Relaxed crystal structures

LiAuS (Cmme), relaxed in r2SCAN+rVV10:
{"group": "Cmme", "cell": {"a": 6.164, "b": 6.754, "c": 5.39}, "sites": [["Li", "4b", 0.25, 0, 0.5], ["Au", "4e", 0.25, 0.25, 0], ["S", "4g", 0, 0.25, 0.3234]]}
